Relaxed crystal structures

ErFe2Ge2C (P4/mmm), relaxed in r2SCAN:
{"group": "P4/mmm", "cell": {"a": 3.959, "c": 5.381}, "sites": [["Er", "1a", 0, 0, 0], ["Fe", "2e", 0, 0.5, 0.5], ["Ge", "2h", 0.5, 0.5, 0.2226], ["C", "1b", 0, 0, 0.5]]}

ErCo2Zn2C (P4/mmm), relaxed in r2SCAN:
{"group": "P4/mmm", "cell": {"a": 3.847, "c": 5.324}, "sites": [["Er", "1a", 0, 0, 0], ["Co", "2e", 0, 0.5, 0.5], ["Zn", "2h", 0.5, 0.5, 0.2238], ["C", "1b", 0, 0, 0.5]]}

ErFe2B2C (I4/mmm), relaxed in r2SCAN:
{"group": "I4/mmm", "cell": {"a": 3.451, "c": 11.175}, "sites": [["Er", "2a", 0, 0, 0], ["Fe", "4d", 0, 0.5, 0.25], ["B", "4e", 0, 0, 0.3685], ["C", "2b", 0, 0, 0.5]]}

ErCo2B2C (I4/mmm), relaxed in r2SCAN:
{"group": "I4/mmm", "cell": {"a": 3.458, "c": 10.586}, "sites": [["Er", "2a", 0, 0, 0], ["Co", "4d", 0, 0.5, 0.25], ["B", "4e", 0, 0, 0.3585], ["C", "2b", 0, 0, 0.5]]}

ErFe2Ga2C (P4/mmm), relaxed in r2SCAN:
{"group": "P4/mmm", "cell": {"a": 3.913, "c": 5.423}, "sites": [["Er", "1a", 0, 0, 0], ["Fe", "2e", 0, 0.5, 0.5], ["Ga", "2h", 0.5, 0.5, 0.2211], ["C", "1b", 0, 0, 0.5]]}
